Relaxed structures from a DFT study of these cases:
- a Ga vacancy near the interface of amorphous SiO2 on amorphous InGaZnO4
- a Ga vacancy with added 2 H near the interface of amorphous SiO2 on amorphous InGaZnO4

They can include metastable forms and reference structures, such as a clean host or a free molecule. Learned potentials proposed many of the starting structures, and made any amorphous part.

A periodic cell (Ga19H2In20O150Si35Zn20, charge +4, net moment 1 μB), relaxed in HSE06:
246
Lattice="11 0 0 0 11 0 0 0 26.3236" pbc="T T T"
Si 9.325 10.076 0.07
O 7.63 9.986 0.193
O 4.637 10.323 0.268
O 9.813 0.525 0.429
O 6.738 1.914 0.414
Zn 8.914 2.13 0.424
Zn 0.487 5.813 0.506
O 1.607 7.477 0.537
O 4.666 3.774 0.566
Ga 6.271 0.172 0.684
O 2.076 2.506 0.681
O 1.979 10.39 0.789
In 5.46 5.817 0.908
O 9.597 6.005 1.026
O 6.769 7.433 1.111
O 10.03 9.038 1.134
Zn 3.045 3.896 1.839
Ga 0.925 8.809 1.828
In 8.724 7.583 1.918
In 1.822 1.025 2.118
O 9.252 3.14 2.068
O 1.125 4.781 2.186
Zn 4.511 9.525 2.485
O 6.06 10.928 2.484
O 4.399 5.487 2.688
O 2.636 8.541 2.841
Ga 10.778 3.669 2.865
O 10.944 7.562 3.102
O 0.691 10.369 3.133
Zn 7.937 2.432 3.18
O 3.44 0.022 3.266
O 3.224 2.616 3.304
O 6.143 2.961 3.294
O 0.632 2.156 3.553
Zn 3.691 7.092 3.648
O 8.201 8.604 3.699
In 4.984 1.332 3.841
Ga 5.612 4.621 3.82
Zn 0.87 6.001 3.789
Zn 7.362 10.339 3.816
O 7.092 5.713 3.958
O 5.138 8.382 4.089
Ga 2.212 9.928 4.138
O 8.562 0.881 4.189
O 10.352 4.607 4.484
In 10.627 0.634 4.666
Zn 6.816 7.507 4.725
In 9.991 8.204 4.827
Ga 2.388 2.283 4.924
O 2.45 6.241 4.921
O 6.105 0.087 5.261
O 1.744 0.602 5.423
In 8.457 5.034 5.38
O 4.862 4.769 5.517
O 4.152 2.019 5.705
O 2.711 9.105 5.699
Zn 4.999 9.4 5.811
O 10.667 9.86 5.774
O 7.314 3.328 5.887
O 8.671 7.032 5.985
O 1.823 3.619 6.137
In 7.809 1.275 6.224
Ga 3.14 4.983 6.202
O 0.258 7.058 6.185
O 9.994 1.932 6.308
Zn 10.85 3.709 6.258
Ga 1.988 7.573 6.433
O 6.201 7.989 6.732
Ga 5.679 3.673 6.801
Ga 4.466 0.99 7.178
In 1.983 10.521 7.247
O 8.175 10.486 7.232
O 9.398 4.828 7.379
O 3.218 6.474 7.375
O 4.384 10.207 7.545
Ga 10.053 6.672 7.554
Zn 10.019 9.902 7.601
O 5.967 1.93 7.653
Ga 7.516 8.832 7.707
O 3.897 3.938 7.804
Zn 5.242 6.738 7.887
O 6.399 4.908 8.127
O 2.893 1.233 8.207
Zn 10.375 1.698 8.212
O 1.677 8.632 8.176
Ga 2.411 2.985 8.42
O 9.212 8.177 8.392
O 0.319 0.033 8.456
O 8.399 2.172 8.724
O 0.598 3.22 8.742
Ga 8.079 4.135 8.736
O 0.429 6.154 8.838
In 2.367 6.965 9.339
Ga 6.632 1.668 9.367
O 6.915 9.141 9.437
O 4.495 7.659 9.483
Zn 4.892 4.178 9.609
Ga 10.892 4.65 9.744
In 4.859 9.683 9.683
Zn 1.033 9.582 9.92
O 9.116 4.641 10.146
O 5.372 0.643 10.176
O 3.194 3.019 10.21
H 8.952 1.835 10.278
O 6.585 3.299 10.255
O 3.705 5.562 10.44
In 8.58 8.914 10.595
O 2.867 10.124 10.577
In 3.139 1.097 10.814
O 10.313 10.026 10.752
H 9.051 6.309 11.059
O 1.643 7.917 11.148
O 9.01 1.639 11.247
O 6.59 6.541 11.307
Ga 4.688 6.914 11.316
O 0.767 4.905 11.367
Zn 2.679 4.334 11.515
O 9.351 7.147 11.469
Ga 10.52 0.567 11.722
O 1.16 1.334 11.839
O 4.749 8.698 11.932
O 6.609 5.382 11.968
In 7.583 2.984 12.132
In 0.325 6.861 12.368
O 7.77 5.118 12.489
O 7.654 9.353 12.492
In 2.773 8.973 12.746
O 3.606 0.958 12.88
O 5.676 2.718 12.924
O 4.379 6.153 13.028
Zn 0.502 4.026 13.125
O 2.47 4.407 13.449
Zn 8.529 7.798 13.412
Ga 5.843 9.164 13.385
O 9.942 10.928 13.388
O 6.051 0.082 13.473
Zn 7.993 0.107 13.465
Si 5.032 1.345 13.581
O 10.395 8.311 13.621
O 10.34 5.481 13.65
O 2.047 7.09 13.726
O 1.331 10.121 13.82
In 1.738 1.252 13.948
O 8.278 2.057 13.908
Si 3.087 5.868 13.932
O 10.903 2.474 13.958
Si 10.777 9.754 14.185
O 6.73 7.782 14.32
O 4.169 9.285 14.435
Si 9.551 2.459 14.873
In 5.201 3.784 14.923
O 6.537 5.176 15.033
O 4.682 1.867 15.052
Si 9.806 5.42 15.177
O 8.662 6.57 15.33
O 9.226 3.938 15.436
O 3.62 5.528 15.473
Si 7.012 6.626 15.45
O 10.298 9.894 15.713
O 1.986 1.863 15.827
Si 4.125 9.652 16.041
O 9.787 1.435 16.081
O 0.048 5.69 16.138
O 5.455 10.5 16.329
O 2.809 10.476 16.446
O 7.903 10.781 16.529
Si 9.504 10.949 16.664
O 6.567 7.1 16.909
O 4.237 8.333 16.945
O 4.492 3.78 17.02
Si 2.441 0.949 17.066
Si 3.561 5.145 17.094
Si 6.53 0.183 17.299
O 6.276 1.795 17.381
O 2.065 4.906 17.575
Si 0.543 5.503 17.654
Si 5.272 7.453 17.82
O 3.71 1.484 17.934
Si 4.941 2.495 17.99
O 1.27 0.848 18.15
O 4.398 6.107 18.054
O 9.953 10.715 18.174
O 0.559 6.979 18.289
O 10.575 4.511 18.458
O 6.469 10.629 18.806
Si 10.948 0.671 19.034
O 10.114 2.037 19.211
O 5.829 8.124 19.174
O 5.284 3.107 19.423
O 2.57 8.064 19.601
Si 10.342 3.535 19.732
Si 1.111 7.378 19.747
Si 5.864 9.601 19.896
O 4.316 9.906 20.249
O 0.323 0.042 20.452
O 3.112 4.091 20.456
O 0.139 8.422 20.492
O 9.08 4.038 20.619
O 1.259 6.025 20.598
O 0.659 3.501 20.652
Si 4.681 3.872 20.709
Si 3.313 8.795 20.847
O 5.318 5.35 20.883
Si 1.734 4.584 21.117
Si 0.615 9.731 21.334
O 6.654 9.712 21.286
O 4.064 7.64 21.708
O 2.182 9.555 21.709
O 4.932 2.994 22.03
Si 5.021 6.398 22.082
Si 8.799 3.944 22.207
O 7.518 3.022 22.504
O 6.453 6.988 22.488
O 1.884 4.708 22.714
O 10.824 9.844 22.715
O 8.901 8.044 22.795
Si 6.726 10.358 22.79
O 6.051 0.823 22.85
O 10.152 3.43 22.924
O 8.541 5.408 22.884
Si 6.098 2.417 22.982
O 8.31 10.596 23.065
Si 7.89 6.859 23.164
O 4.353 5.54 23.309
Si 9.421 9.476 23.37
Si 2.921 5.025 23.895
O 6.068 9.432 23.927
O 5.785 2.871 24.515
Si 10.564 3.462 24.485
O 0.708 2.353 24.754
O 2.973 3.649 24.772
O 2.41 6.289 24.789
O 7.672 6.88 24.79
O 9.649 9.406 24.965
O 2.942 0.883 25.146
O 10.894 4.935 25.127
O 2.862 9.057 25.091
O 9.118 3.205 25.225
Si 2.202 2.341 25.38
In 6.328 8.38 25.603
In 8.74 5.271 25.659
Si 2.807 7.55 25.724
Si 3.095 10.446 25.917
Si 5.963 3.223 26.072
O 4.37 7.295 26.207
O 6.901 4.548 26.319

A periodic cell (Ga19H2In20O150Si35Zn20, charge +4, net moment 1 μB), relaxed in HSE06:
246
Lattice="11 0 0 0 11 0 0 0 26.3236" pbc="T T T"
O 6.899 4.538 0.018
Si 9.323 10.067 0.077
O 7.625 9.972 0.181
O 4.621 10.303 0.279
O 6.718 1.897 0.39
Zn 8.9 2.12 0.429
O 9.796 0.513 0.476
Zn 0.473 5.789 0.518
O 1.59 7.454 0.543
O 4.655 3.767 0.564
Ga 6.262 0.155 0.677
O 2.065 2.486 0.682
O 1.962 10.368 0.789
In 5.45 5.807 0.912
O 9.582 5.986 1.034
O 6.75 7.43 1.119
O 10.017 9.015 1.137
Zn 3.038 3.871 1.837
Ga 0.91 8.783 1.83
In 8.707 7.565 1.92
In 1.808 1.002 2.116
O 9.236 3.116 2.087
O 1.107 4.752 2.2
Zn 4.501 9.497 2.471
O 6.057 10.903 2.479
O 4.385 5.461 2.688
O 2.624 8.51 2.841
Ga 10.762 3.64 2.884
O 10.935 7.535 3.112
O 0.68 10.341 3.132
Zn 7.926 2.393 3.194
O 3.208 2.589 3.303
O 6.129 2.923 3.287
O 3.428 10.99 3.259
O 0.623 2.127 3.568
Zn 3.677 7.063 3.65
O 8.191 8.566 3.717
In 4.969 1.298 3.838
Ga 5.598 4.585 3.81
Zn 0.861 5.974 3.792
Zn 7.344 10.3 3.818
O 7.077 5.675 3.971
O 5.126 8.351 4.084
Ga 2.204 9.895 4.135
O 8.55 0.837 4.194
O 10.339 4.572 4.513
In 10.613 0.586 4.662
Zn 6.798 7.469 4.723
In 9.982 8.155 4.844
Ga 2.365 2.244 4.919
O 2.44 6.202 4.928
O 6.085 0.048 5.262
O 1.731 0.559 5.419
In 8.435 4.99 5.403
O 4.837 4.713 5.5
O 4.123 1.968 5.701
O 2.7 9.062 5.696
Zn 4.994 9.356 5.811
O 10.674 9.814 5.779
O 7.304 3.281 5.879
O 8.674 6.975 6.003
In 7.8 1.231 6.229
O 1.811 3.566 6.169
Ga 3.129 4.943 6.204
O 0.256 7.012 6.208
O 9.99 1.887 6.303
Zn 10.832 3.664 6.271
Ga 1.986 7.531 6.444
O 6.2 7.954 6.732
Ga 5.66 3.629 6.786
Ga 4.45 0.927 7.162
O 8.174 10.433 7.213
In 1.967 10.47 7.234
O 9.363 4.778 7.445
O 3.211 6.428 7.385
O 5.946 1.878 7.619
Ga 10.043 6.625 7.571
Zn 10.013 9.853 7.604
O 4.376 10.148 7.555
Ga 7.519 8.786 7.713
O 3.887 3.895 7.795
Zn 5.263 6.677 7.884
O 6.389 4.903 8.062
O 2.882 1.179 8.21
Zn 10.363 1.637 8.201
O 1.698 8.582 8.19
Ga 2.381 2.938 8.377
O 9.212 8.138 8.388
O 0.321 10.981 8.457
O 8.372 2.084 8.673
O 0.566 3.162 8.741
Ga 8.017 4.067 8.735
O 0.389 6.083 8.87
Ga 6.612 1.589 9.324
In 2.372 6.901 9.353
O 6.938 9.119 9.449
O 4.545 7.559 9.514
Zn 4.834 4.142 9.605
In 4.878 9.589 9.684
Ga 10.848 4.57 9.766
Zn 1.042 9.522 9.918
O 5.357 0.577 10.142
O 6.559 3.276 10.106
H 8.911 1.683 10.205
O 3.165 2.989 10.17
O 9.054 4.437 10.242
O 3.65 5.516 10.489
In 8.593 8.879 10.626
O 10.326 9.995 10.743
O 2.923 10.061 10.653
In 3.171 1.061 10.766
H 9.102 6.266 10.922
O 1.62 7.907 11.099
O 8.976 1.551 11.183
O 6.55 6.007 11.157
O 9.397 7.094 11.342
O 0.722 4.868 11.376
Ga 4.769 6.752 11.36
Zn 2.613 4.242 11.512
Ga 10.551 0.566 11.659
O 1.185 1.332 11.78
In 7.698 3.193 11.901
O 4.827 8.523 11.999
In 0.305 6.873 12.316
O 7.101 6.17 12.389
O 7.673 9.351 12.519
In 2.81 8.971 12.692
O 3.663 1.115 12.822
O 5.791 2.82 12.762
O 7.748 5.16 12.827
O 4.503 5.891 13.09
Zn 0.481 4.083 13.181
Zn 8.005 0.261 13.271
O 9.958 10.979 13.334
O 6.072 0.157 13.374
O 2.44 4.375 13.45
Ga 5.859 9.225 13.427
Si 5.122 1.486 13.474
O 2.153 7.07 13.587
O 10.451 8.375 13.574
O 8.323 2.202 13.735
O 10.371 5.572 13.682
Zn 8.578 8.066 13.727
O 1.375 10.173 13.776
In 1.794 1.316 13.889
Si 3.109 5.814 13.913
O 10.936 2.498 13.961
Si 10.821 9.833 14.136
O 4.171 9.356 14.412
O 6.772 7.983 14.547
In 5.274 3.976 14.732
Si 9.534 2.516 14.801
O 4.833 2.047 14.944
Si 9.826 5.476 15.203
O 6.524 5.344 15.273
O 9.226 3.992 15.397
O 8.717 6.667 15.408
O 3.573 5.576 15.472
Si 7.066 6.774 15.627
O 10.283 9.938 15.648
O 2.07 1.891 15.769
O 9.678 1.465 16
Si 4.146 9.71 16.029
O 0.086 5.687 16.153
O 5.451 10.606 16.278
O 2.816 10.499 16.464
O 7.902 10.738 16.601
Si 9.492 10.982 16.627
O 4.314 8.393 16.929
Si 2.489 1.004 17.037
O 4.546 3.826 16.955
Si 3.597 5.159 17.077
O 6.683 7.241 17.103
Si 6.522 0.212 17.309
O 6.339 1.83 17.391
O 2.109 4.902 17.595
Si 0.591 5.503 17.669
O 3.773 1.53 17.879
Si 4.993 2.562 17.932
Si 5.283 7.512 17.881
O 4.42 6.15 18.023
O 1.311 0.981 18.119
O 10.038 10.759 18.104
O 0.604 6.984 18.293
O 10.603 4.524 18.467
O 6.375 10.643 18.808
Si 10.998 0.717 18.994
O 10.12 2.05 19.216
O 5.724 8.16 19.285
O 5.294 3.178 19.378
O 2.576 8.09 19.645
Si 10.352 3.547 19.737
Si 1.119 7.392 19.761
Si 5.804 9.656 19.949
O 0.389 0.045 20.389
O 3.113 4.114 20.447
O 4.271 9.969 20.359
O 0.122 8.431 20.483
O 9.088 4.056 20.619
O 1.254 6.04 20.619
O 0.663 3.508 20.665
Si 4.686 3.906 20.68
O 5.304 5.39 20.887
Si 3.29 8.815 20.914
Si 1.739 4.595 21.121
Si 0.591 9.75 21.316
O 6.642 9.77 21.312
O 4.041 7.658 21.772
O 2.132 9.538 21.77
O 4.945 3.016 21.994
Si 5.01 6.414 22.104
Si 8.799 3.956 22.205
O 7.521 3.03 22.499
O 6.444 7.004 22.511
O 1.891 4.702 22.718
O 10.749 9.922 22.658
O 8.886 8.068 22.812
Si 6.683 10.384 22.829
O 6.015 0.851 22.89
O 10.146 3.436 22.929
O 8.538 5.421 22.887
Si 6.09 2.446 22.974
O 8.259 10.614 23.143
Si 7.886 6.87 23.174
O 4.357 5.533 23.328
Si 9.397 9.508 23.38
Si 2.925 5.009 23.902
O 6.006 9.447 23.948
O 5.777 2.922 24.501
Si 10.555 3.451 24.489
O 0.695 2.339 24.757
O 2.967 3.626 24.772
O 2.404 6.263 24.804
O 7.67 6.883 24.802
O 9.687 9.431 24.966
O 2.929 0.862 25.149
O 10.884 4.922 25.137
O 2.846 9.036 25.095
O 9.109 3.192 25.23
Si 2.191 2.322 25.38
In 6.307 8.37 25.603
In 8.73 5.26 25.658
Si 2.793 7.53 25.731
Si 3.081 10.425 25.919
Si 5.954 3.221 26.068
O 4.356 7.284 26.22

A periodic cell (Ga19H2In20O150Si35Zn20, charge +3), relaxed in HSE06:
246
Lattice="11 0 0 0 11 0 0 0 26.3236" pbc="T T T"
Si 9.279 10.133 0.094
O 7.584 10.006 0.199
O 6.655 1.924 0.396
O 4.568 10.342 0.36
O 9.719 0.579 0.522
Zn 0.442 5.811 0.546
O 1.548 7.489 0.549
Zn 8.794 2.189 0.612
O 4.609 3.81 0.558
Ga 6.239 0.189 0.731
O 2.026 2.545 0.699
O 1.886 10.422 0.794
In 5.428 5.836 0.9
O 9.552 6.01 1.06
O 6.762 7.435 1.128
O 9.981 9.062 1.135
Zn 2.992 3.929 1.849
Ga 0.844 8.849 1.828
In 8.712 7.598 1.979
In 1.737 1.069 2.133
O 1.039 4.802 2.245
O 9.123 3.127 2.281
Zn 4.441 9.546 2.426
O 6.054 10.951 2.535
O 4.344 5.496 2.666
O 2.481 8.554 2.849
Ga 10.685 3.708 2.957
O 10.795 7.593 3.149
O 0.617 10.426 3.143
O 3.375 0.024 3.208
O 6.059 2.989 3.223
O 3.145 2.615 3.284
O 0.575 2.196 3.622
Zn 7.875 2.547 3.581
Zn 3.549 7.083 3.568
In 4.909 1.357 3.77
Ga 5.572 4.641 3.791
Zn 0.75 6.043 3.849
O 8.119 8.62 3.774
O 5.017 8.35 3.942
O 7.078 5.715 3.998
Zn 7.257 10.366 3.967
Ga 2.152 9.961 4.143
O 8.491 0.841 4.377
O 10.259 4.678 4.563
Zn 6.65 7.507 4.598
In 10.612 0.626 4.699
Ga 2.379 2.301 4.941
O 2.392 6.237 4.906
In 9.909 8.251 4.916
O 5.767 0.015 5.323
O 1.807 0.592 5.418
O 4.845 4.794 5.484
In 8.344 5.122 5.554
O 4.201 2.143 5.676
O 7.342 3.242 5.707
O 2.7 9.071 5.667
Zn 4.834 9.22 5.769
O 10.788 9.846 5.8
O 1.844 3.629 6.16
Ga 3.138 4.999 6.175
O 0.225 7.034 6.193
O 8.615 7.148 6.201
O 10.104 1.937 6.348
Zn 10.862 3.757 6.257
In 7.974 1.283 6.437
Ga 1.959 7.561 6.447
O 6.114 7.886 6.596
Ga 5.634 3.57 6.694
Ga 4.641 0.791 6.882
O 8.238 10.267 6.985
In 2.067 10.496 7.272
O 9.433 4.811 7.409
O 3.196 6.448 7.359
O 6.028 1.824 7.538
Ga 7.623 8.581 7.492
O 4.344 10.087 7.543
Zn 10.066 9.865 7.633
Ga 10.142 6.645 7.654
O 4 3.959 7.832
O 6.573 4.896 7.807
Zn 5.296 6.607 7.838
O 3.056 1.199 8.081
Zn 10.545 1.683 8.232
O 1.706 8.573 8.169
Ga 2.54 2.914 8.373
O 9.333 8.146 8.465
O 0.393 10.986 8.472
O 8.395 1.968 8.562
O 0.725 3.166 8.74
Ga 8.047 4.034 8.686
O 0.469 6.059 8.884
O 6.96 8.999 9.222
Ga 6.597 1.575 9.288
In 2.435 6.906 9.363
O 4.586 7.492 9.477
In 4.935 9.535 9.581
Zn 4.866 4.13 9.701
Ga 10.937 4.531 9.764
Zn 1.063 9.497 9.918
O 6.627 3.295 9.969
O 5.432 0.508 10.139
O 9.175 4.212 10.119
H 8.957 1.525 10.151
O 3.24 2.944 10.203
O 3.644 5.499 10.536
In 8.552 8.82 10.509
O 2.98 10.018 10.592
O 10.318 9.921 10.699
In 3.25 1.005 10.781
O 9.009 1.439 11.127
O 1.611 7.9 11.085
O 6.54 5.992 11.187
O 0.738 4.845 11.391
Ga 4.835 6.702 11.373
Zn 2.619 4.204 11.544
H 8.854 6.25 11.493
O 9.297 7.124 11.533
Ga 10.581 0.461 11.654
O 1.22 1.233 11.755
In 7.861 3.149 11.819
O 4.804 8.457 12.012
In 0.316 6.86 12.326
O 7.628 9.359 12.381
O 5.877 2.741 12.515
O 8.118 5.057 12.543
O 6.895 5.692 12.558
In 2.819 8.927 12.698
O 3.705 1.131 12.838
Zn 8.009 0.195 13.211
Zn 0.468 4.03 13.19
O 4.455 5.772 13.15
O 9.963 10.904 13.319
O 6.075 0.143 13.4
Si 5.195 1.522 13.429
Zn 8.561 7.905 13.434
Ga 5.872 9.209 13.396
O 2.402 4.322 13.483
O 2.158 7.035 13.541
O 10.453 8.32 13.619
O 8.333 2.107 13.707
O 10.474 5.557 13.722
O 1.377 10.127 13.777
In 1.807 1.272 13.873
O 10.93 2.42 13.921
Si 3.042 5.76 13.98
In 5.499 4.169 14.235
Si 10.816 9.778 14.158
O 6.844 7.968 14.449
O 4.187 9.329 14.408
O 5.005 2.296 14.811
Si 9.526 2.458 14.771
Si 9.841 5.436 15.203
O 9.229 3.948 15.335
O 6.452 5.399 15.397
O 8.739 6.621 15.38
O 3.432 5.684 15.537
Si 7.111 6.812 15.599
O 2.121 1.878 15.734
O 10.304 9.935 15.672
O 9.687 1.449 16.006
Si 4.157 9.719 16.017
O 0.074 5.609 16.199
O 5.437 10.661 16.24
O 2.809 10.486 16.443
O 7.897 10.738 16.624
Si 9.488 10.969 16.635
Si 2.503 0.996 17.017
O 4.476 3.821 16.972
O 4.341 8.435 16.956
Si 3.607 5.171 17.081
O 6.74 7.368 17.056
Si 6.507 0.237 17.298
O 6.336 1.847 17.397
O 2.128 4.961 17.693
Si 0.593 5.489 17.709
O 3.789 1.496 17.865
Si 4.972 2.585 17.897
Si 5.333 7.528 17.855
O 4.494 6.159 17.993
O 1.304 0.994 18.084
O 10.036 10.756 18.118
O 0.523 6.985 18.313
O 10.62 4.503 18.527
O 6.335 10.644 18.791
Si 0.015 0.71 18.986
O 10.135 2.032 19.26
O 5.751 8.149 19.288
O 5.26 3.157 19.381
O 2.527 8.067 19.649
Si 10.358 3.527 19.787
Si 1.061 7.388 19.77
Si 5.781 9.651 19.931
O 4.24 9.937 20.337
O 0.441 0.034 20.374
O 3.096 4.16 20.465
O 0.083 8.435 20.509
O 1.187 6.039 20.636
O 0.653 3.495 20.742
Si 4.666 3.901 20.669
O 9.082 4.027 20.662
O 5.323 5.368 20.907
Si 3.267 8.786 20.902
Si 1.719 4.614 21.143
Si 0.588 9.75 21.323
O 6.6 9.786 21.31
O 4.029 7.633 21.757
O 2.122 9.502 21.788
O 4.896 3.01 21.994
Si 5.013 6.406 22.104
Si 8.769 3.958 22.24
O 7.469 3.062 22.535
O 6.439 7.019 22.514
O 1.879 4.753 22.738
O 10.736 9.958 22.66
O 8.881 8.095 22.841
Si 6.654 10.397 22.824
O 5.981 0.861 22.901
O 8.535 5.441 22.897
Si 6.038 2.457 22.981
O 10.079 3.414 23.01
O 8.234 10.64 23.114
Si 7.88 6.89 23.18
O 4.36 5.547 23.348
Si 9.38 9.551 23.382
Si 2.917 5.044 23.915
O 6 9.46 23.96
O 5.711 2.929 24.506
Si 10.514 3.447 24.562
O 0.674 2.345 24.785
O 2.937 3.659 24.783
O 2.407 6.301 24.821
O 7.66 6.901 24.809
O 9.653 9.519 24.974
O 2.824 9.08 25.128
O 2.923 0.905 25.187
O 10.862 4.935 25.166
Si 2.169 2.361 25.401
O 9.101 3.2 25.361
In 6.321 8.393 25.619
In 8.704 5.284 25.686
Si 2.768 7.569 25.755
Si 3.039 10.467 25.959
Si 5.901 3.244 26.066
O 6.855 4.56 26.319
O 4.331 7.341 26.26

A periodic cell (Ga19H2In20O150Si35Zn20, charge +2, net moment 1 μB), relaxed in HSE06:
246
Lattice="11 0 0 0 11 0 0 0 26.3236" pbc="T T T"
O 6.831 4.565 0.042
Si 9.262 10.14 0.104
O 7.566 10.005 0.203
O 6.637 1.925 0.422
O 4.556 10.351 0.386
O 9.687 0.592 0.524
O 4.582 3.81 0.585
Zn 0.419 5.821 0.626
O 1.532 7.493 0.578
Zn 8.773 2.204 0.681
O 2.012 2.561 0.748
Ga 6.229 0.189 0.77
O 1.863 10.443 0.831
In 5.4 5.838 0.945
O 9.528 6.039 1.118
O 6.749 7.433 1.144
O 9.965 9.07 1.143
Zn 2.966 3.946 1.92
Ga 0.826 8.86 1.879
In 8.689 7.632 2.033
In 1.713 1.083 2.187
O 9.085 3.166 2.33
O 1.01 4.816 2.305
Zn 4.451 9.556 2.484
O 6.057 10.955 2.57
O 4.322 5.498 2.7
O 2.475 8.569 2.872
Ga 10.657 3.717 3.025
O 3.372 0.042 3.222
O 6.035 3.006 3.236
O 10.774 7.608 3.187
O 0.594 10.423 3.188
O 3.131 2.627 3.344
O 0.537 2.191 3.625
Zn 3.53 7.094 3.607
Zn 7.852 2.584 3.659
In 4.907 1.366 3.819
Ga 5.568 4.657 3.836
O 8.106 8.67 3.805
Zn 0.698 6.045 3.948
O 7.067 5.748 4.024
O 5.005 8.348 3.976
Zn 7.246 10.418 4.058
Ga 2.147 9.982 4.165
O 8.482 0.887 4.457
O 10.255 4.66 4.645
Zn 6.652 7.539 4.663
In 10.606 0.68 4.79
O 2.374 6.259 4.937
In 9.902 8.311 4.948
Ga 2.412 2.325 5.016
O 5.739 0.019 5.348
O 1.813 0.619 5.423
O 4.822 4.804 5.511
In 8.343 5.16 5.586
O 4.241 2.166 5.736
O 7.315 3.286 5.704
O 2.687 9.103 5.688
Zn 4.806 9.256 5.803
O 10.782 9.885 5.864
O 1.833 3.655 6.18
Ga 3.123 5.024 6.214
O 0.213 7.068 6.204
O 8.589 7.21 6.202
Zn 10.839 3.705 6.437
In 8.007 1.391 6.54
O 10.139 1.895 6.486
Ga 1.948 7.598 6.469
O 6.1 7.939 6.631
Ga 5.605 3.558 6.728
Ga 4.661 0.829 6.996
O 8.207 10.35 7.086
In 2.01 10.551 7.291
O 9.409 4.902 7.447
O 3.179 6.481 7.379
Ga 7.608 8.638 7.526
O 4.318 10.11 7.573
O 6.04 1.844 7.672
Ga 10.136 6.702 7.676
Zn 10.044 9.98 7.691
O 6.516 4.958 7.78
O 3.951 3.974 7.852
Zn 5.298 6.64 7.876
O 3.019 1.229 8.063
O 1.682 8.614 8.176
Ga 2.486 2.922 8.397
O 8.369 2.271 8.495
O 9.327 8.204 8.474
O 0.382 0.057 8.552
Zn 10.339 1.732 8.664
O 0.674 3.264 8.704
Ga 7.972 4.157 8.706
O 0.451 6.124 8.926
O 6.936 8.97 9.269
In 2.417 6.942 9.37
Ga 6.73 1.597 9.51
O 4.517 7.559 9.472
In 4.919 9.586 9.586
Zn 4.836 4.113 9.671
Ga 10.91 4.583 9.781
Zn 1.071 9.519 9.928
O 6.6 3.412 10.048
O 5.303 0.569 10.132
O 3.208 2.927 10.215
O 9.094 4.562 10.159
O 3.643 5.513 10.531
In 8.585 8.863 10.507
O 10.348 9.925 10.743
O 2.966 10.009 10.658
O 9.887 1.956 10.788
O 6.559 6.169 10.801
In 3.302 1.002 10.88
O 7.875 1.026 10.965
H 8.998 6.231 11.048
O 1.586 7.897 11.098
Ga 4.856 6.722 11.306
O 0.725 4.817 11.421
Zn 2.611 4.205 11.513
O 9.291 7.056 11.48
Ga 10.692 0.52 11.595
In 8.221 3.101 11.626
O 1.375 1.184 11.878
O 4.814 8.428 12.04
H 7.337 5.463 12.058
In 0.336 6.81 12.328
O 7.62 9.231 12.375
O 5.771 2.573 12.523
O 7.614 4.788 12.715
In 2.819 8.909 12.684
Zn 8.006 0.197 12.838
O 3.74 0.918 13.013
O 4.637 5.719 13.099
O 9.974 10.92 13.232
Zn 0.574 4.018 13.272
Zn 8.544 7.771 13.373
Ga 5.896 9.109 13.429
O 6.154 0.016 13.509
Si 5.23 1.333 13.469
O 2.514 4.279 13.453
O 2.279 6.941 13.46
O 8.417 2.12 13.551
O 10.409 8.273 13.557
O 10.423 5.495 13.706
O 1.343 10.041 13.826
In 5.998 4.256 13.944
Si 3.204 5.695 13.935
In 1.798 1.168 13.953
O 0.009 2.42 14.033
Si 10.747 9.748 14.08
O 6.838 7.787 14.406
O 4.19 9.242 14.456
O 5.351 2.388 14.708
Si 9.52 2.411 14.715
Si 9.825 5.355 15.203
O 9.17 3.884 15.316
O 8.738 6.536 15.436
O 6.381 5.34 15.546
O 3.487 5.677 15.514
O 10.182 9.874 15.585
O 2.326 1.835 15.745
Si 7.115 6.734 15.652
O 9.577 1.385 15.945
Si 4.132 9.662 16.048
O 0.078 5.484 16.183
O 5.361 10.685 16.252
O 2.777 10.411 16.506
Si 9.414 10.907 16.578
O 7.832 10.658 16.673
O 4.434 3.719 16.992
Si 3.654 5.122 17.035
O 4.358 8.416 17.025
Si 2.538 0.943 17.059
O 6.766 7.388 17.075
Si 6.456 0.194 17.324
O 6.312 1.807 17.432
O 2.167 4.951 17.661
Si 0.615 5.408 17.692
Si 5.356 7.482 17.883
O 1.269 1.015 18.039
O 3.794 1.414 17.971
Si 4.954 2.54 17.957
O 4.552 6.09 17.971
O 10.037 10.715 18.039
O 0.485 6.901 18.301
O 10.679 4.402 18.535
O 6.267 10.592 18.809
Si 10.993 0.658 18.936
O 10.111 1.962 19.282
O 5.751 8.086 19.334
O 5.26 3.135 19.425
O 2.479 7.978 19.658
Si 10.372 3.453 19.806
Si 1.008 7.307 19.764
Si 5.733 9.599 19.956
O 4.181 9.863 20.332
O 0.442 10.94 20.295
O 3.083 4.14 20.493
O 0.028 8.359 20.498
O 1.119 5.962 20.638
Si 4.653 3.884 20.705
O 9.099 3.974 20.674
O 0.658 3.409 20.78
O 5.313 5.347 20.94
Si 3.212 8.714 20.905
Si 1.695 4.562 21.171
Si 0.538 9.687 21.29
O 6.536 9.782 21.337
O 3.984 7.585 21.775
O 2.062 9.43 21.783
O 4.878 2.998 22.032
Si 4.99 6.382 22.137
Si 8.759 3.947 22.253
O 7.458 3.049 22.55
O 6.404 7.02 22.546
O 10.679 9.952 22.61
O 1.861 4.743 22.76
O 8.506 5.447 22.844
O 5.953 0.858 22.946
O 8.846 8.092 22.861
Si 6.614 10.39 22.852
Si 6.027 2.455 23.02
O 10.059 3.432 23.059
O 8.197 10.634 23.119
Si 7.855 6.877 23.195
O 4.341 5.526 23.378
Si 9.348 9.551 23.386
Si 2.889 5.048 23.947
O 5.971 9.445 23.984
O 5.708 2.944 24.538
Si 10.487 3.465 24.617
O 0.649 2.363 24.836
O 2.907 3.673 24.823
O 2.382 6.327 24.821
O 7.645 6.877 24.823
O 9.647 9.542 24.974
O 2.901 0.92 25.228
O 10.836 4.951 25.221
O 2.804 9.096 25.168
O 9.075 3.213 25.413
Si 2.146 2.375 25.455
In 6.3 8.385 25.647
In 8.681 5.293 25.765
Si 2.745 7.578 25.783
Si 3.022 10.482 26.005
Si 5.88 3.247 26.107
O 4.311 7.333 26.273
